Relaxed structures: Si0.25Ge0.75/Si0.59375Ge0.40625 on Si0.71875Ge0.28125(001)

Each layer is strained to the substrate's lattice, and an alloy is one quasirandom cell.

Bulk Si0.25Ge0.75, strained in its (001) plane (24 Ge and 8 Si atoms), relaxed in r2SCAN+rVV10:
32
Lattice="7.7683 0 0 0 7.7683 0 0 0 11.3219" pbc="T T T"
Ge 3.893 3.919 0.686
Ge 7.761 3.888 0.713
Ge 3.889 7.734 0.68
Ge 7.765 7.765 0.708
Ge 1.946 3.888 2.122
Ge 1.951 7.766 2.128
Ge 5.824 3.91 2.151
Ge 5.819 7.743 2.157
Ge 1.968 1.946 3.573
Ge 5.801 1.951 3.578
Ge 1.937 5.823 3.554
Si 5.83 5.819 3.56
Ge 7.767 1.946 5.011
Si 3.886 1.971 4.986
Ge 3.906 5.795 4.956
Ge 7.745 5.822 4.981
Ge 3.891 0.017 6.345
Si 0.015 3.896 6.395
Si 3.867 3.868 6.369
Si 7.76 7.756 6.375
Si 1.948 3.891 7.736
Ge 5.818 3.91 7.763
Ge 5.843 7.74 7.785
Ge 1.924 7.762 7.756
Ge 5.829 1.945 9.181
Ge 1.939 1.972 9.158
Ge 1.97 5.796 9.176
Si 5.801 5.82 9.197
Ge 0 1.95 10.608
Ge 3.884 1.946 10.604
Si 3.905 5.822 10.576
Ge 7.747 5.819 10.58

A superlattice of the two layers (56 Ge and 40 Si atoms), relaxed in r2SCAN:
96
Lattice="7.7683 0 0 0 7.7683 0 0 0 33.5688" pbc="T T T"
Ge 3.891 0.018 0.707
Ge 7.762 0.003 0.678
Ge 3.888 3.869 0.7
Ge 7.764 3.883 0.668
Ge 1.937 0.009 2.127
Ge 1.932 3.878 2.118
Ge 5.836 3.902 2.136
Ge 5.832 7.753 2.157
Ge 1.933 5.823 3.541
Si 5.834 5.816 3.543
Ge 1.954 1.948 3.582
Ge 5.814 1.954 3.582
Ge 3.908 5.793 4.94
Ge 7.766 1.947 5.027
Si 3.886 1.973 4.977
Ge 7.743 5.821 4.973
Ge 3.892 0.016 6.335
Si 0.016 3.901 6.395
Si 3.867 3.869 6.359
Si 7.758 7.751 6.374
Si 1.949 3.892 7.728
Ge 1.924 7.76 7.75
Ge 5.817 3.913 7.757
Ge 5.842 7.736 7.78
Ge 1.938 1.974 9.149
Ge 5.83 1.946 9.174
Ge 1.97 5.794 9.17
Si 5.802 5.819 9.193
Ge 3.884 1.946 10.594
Ge 0.001 1.951 10.606
Si 3.906 5.82 10.565
Ge 7.747 5.817 10.579
Ge 3.895 3.921 11.998
Ge 7.76 3.889 12.043
Ge 3.888 7.73 11.986
Ge 7.766 7.764 12.031
Ge 1.956 3.89 13.445
Ge 1.96 7.763 13.446
Ge 5.813 3.913 13.479
Ge 5.81 7.741 13.468
Ge 1.987 1.944 14.891
Ge 5.784 1.942 14.895
Ge 1.948 5.825 14.883
Si 5.819 5.827 14.885
Ge 0 1.94 16.285
Si 3.887 1.961 16.332
Ge 3.909 5.804 16.305
Ge 7.742 5.828 16.282
Ge 3.889 0.017 17.725
Ge 7.765 0.001 17.733
Si 3.887 3.866 17.704
Ge 7.766 3.882 17.724
Si 1.943 0.003 19.112
Si 1.973 3.881 19.077
Si 5.797 3.897 19.076
Si 5.827 7.754 19.119
Si 1.948 1.951 20.444
Si 1.933 5.817 20.42
Si 5.836 5.811 20.443
Ge 5.82 1.956 20.479
Si 3.845 1.948 21.837
Si 0.039 1.975 21.818
Si 0.013 5.79 21.777
Ge 3.872 5.821 21.825
Si 3.866 0.027 23.179
Si 0.041 3.894 23.175
Si 3.845 3.858 23.2
Ge 0.016 7.756 23.152
Ge 5.83 3.88 24.524
Ge 5.799 0.004 24.555
Si 1.939 3.885 24.58
Ge 1.968 7.767 24.611
Si 1.922 1.976 25.965
Ge 5.849 1.952 25.987
Si 1.974 5.792 25.96
Ge 5.79 5.816 25.981
Si 0.032 1.95 27.346
Ge 0.035 5.822 27.341
Ge 3.852 1.979 27.378
Si 3.847 5.79 27.372
Ge 0.02 0.029 28.753
Ge 0.014 3.858 28.765
Si 3.869 3.914 28.782
Ge 3.864 7.737 28.761
Si 5.808 3.907 30.114
Si 5.83 7.748 30.117
Si 1.939 0.006 30.174
Si 1.96 3.882 30.162
Si 1.952 1.944 31.52
Ge 5.815 1.943 31.488
Si 1.913 5.827 31.491
Si 5.856 5.828 31.47
Ge 3.889 5.83 32.839
Si 7.764 5.826 32.849
Si 0.013 1.943 32.855
Si 3.871 1.94 32.881
